Relaxed crystal structures

Cu3PSe4 (I-42m), relaxed in HSE06+D3:
{"group": "I-42m", "cell": {"a": 5.451, "c": 10.631}, "sites": [["Cu", "2a", 0, 0, 0], ["Cu", "4d", 0, 0.5, 0.25], ["P", "2b", 0, 0, 0.5], ["Se", "8i", 0.2649, 0.2649, 0.1221]]}

Cu3PSe4 (I-42m), relaxed in HSEsol:
{"group": "I-42m", "cell": {"a": 5.473, "c": 10.684}, "sites": [["Cu", "2a", 0, 0, 0], ["Cu", "4d", 0, 0.5, 0.25], ["P", "2b", 0, 0, 0.5], ["Se", "8i", 0.2649, 0.2649, 0.1222]]}

Cu3AsS4 (I-42m), relaxed in HSE06+D3:
{"group": "I-42m", "cell": {"a": 5.22, "c": 10.336}, "sites": [["Cu", "2a", 0, 0, 0], ["Cu", "4d", 0, 0.5, 0.25], ["As", "2b", 0, 0, 0.5], ["S", "8i", 0.2584, 0.2584, 0.1239]]}

Cu3AsO4 (I-42m), relaxed in HSE06+D3:
{"group": "I-42m", "cell": {"a": 4.565, "c": 9.08}, "sites": [["Cu", "2a", 0, 0, 0], ["Cu", "4d", 0, 0.5, 0.25], ["As", "2b", 0, 0, 0.5], ["O", "8i", 0.2864, 0.2864, 0.1078]]}

Cu2O (Pn-3m), relaxed in HSE06+D3:
{"group": "Pn-3m", "origin": 1, "cell": {"a": 4.226}, "sites": [["O", "2a", 0, 0, 0], ["Cu", "4b", 0.25, 0.25, 0.25]]}

Cu2AuPS4 (I-42m), relaxed in HSE06+D3:
{"group": "I-42m", "cell": {"a": 5.366, "c": 9.859}, "sites": [["Au", "2a", 0, 0, 0], ["Cu", "4d", 0, 0.5, 0.25], ["P", "2b", 0, 0, 0.5], ["S", "8i", 0.2833, 0.2833, 0.1248]]}

SrCu2SiS4 (I-42m), relaxed in HSE06+D3:
{"group": "I-42m", "cell": {"a": 6.221, "c": 7.799}, "sites": [["Sr", "2a", 0, 0, 0], ["Cu", "4d", 0, 0.5, 0.25], ["Si", "2b", 0, 0, 0.5], ["S", "8i", 0.3044, 0.3044, 0.1557]]}

NaCu2AsS4 (I-42m), relaxed in HSE06+D3:
{"group": "I-42m", "cell": {"a": 5.804, "c": 9.172}, "sites": [["Na", "2a", 0, 0, 0], ["Cu", "4d", 0, 0.5, 0.25], ["As", "2b", 0, 0, 0.5], ["S", "8i", 0.286, 0.286, 0.1385]]}

Cu3SbS4 (I-42m), relaxed in HSE06+D3:
{"group": "I-42m", "cell": {"a": 5.316, "c": 10.629}, "sites": [["Cu", "2a", 0, 0, 0], ["Cu", "4d", 0, 0.5, 0.25], ["Sb", "2b", 0, 0, 0.5], ["S", "8i", 0.2441, 0.2441, 0.1294]]}

LiCu2SbS4 (I-42m), relaxed in HSE06+D3:
{"group": "I-42m", "cell": {"a": 5.421, "c": 10.475}, "sites": [["Li", "2a", 0, 0, 0], ["Cu", "4d", 0, 0.5, 0.25], ["Sb", "2b", 0, 0, 0.5], ["S", "8i", 0.2516, 0.2516, 0.1314]]}

Cu3AsS4 (Pmn21), relaxed in HSE06+D3:
{"group": "Pmn2_1", "cell": {"a": 7.295, "b": 6.349, "c": 6.077}, "sites": [["Cu", "2a", 0, 0.1548, 0], ["Cu", "4b", 0.2477, 0.3262, 0.4916], ["As", "2a", 0, 0.8281, 0.5008], ["S", "2a", 0, 0.15, 0.626], ["S", "2a", 0, 0.8232, 0.1408], ["S", "4b", 0.2452, 0.6638, 0.6203]]}

Cu3AsS4 (P-43m), relaxed in HSE06+D3:
{"group": "P-43m", "cell": {"a": 5.609}, "sites": [["As", "1a", 0, 0, 0], ["Cu", "3d", 0.5, 0, 0], ["S", "4e", 0.225, 0.225, 0.225]]}
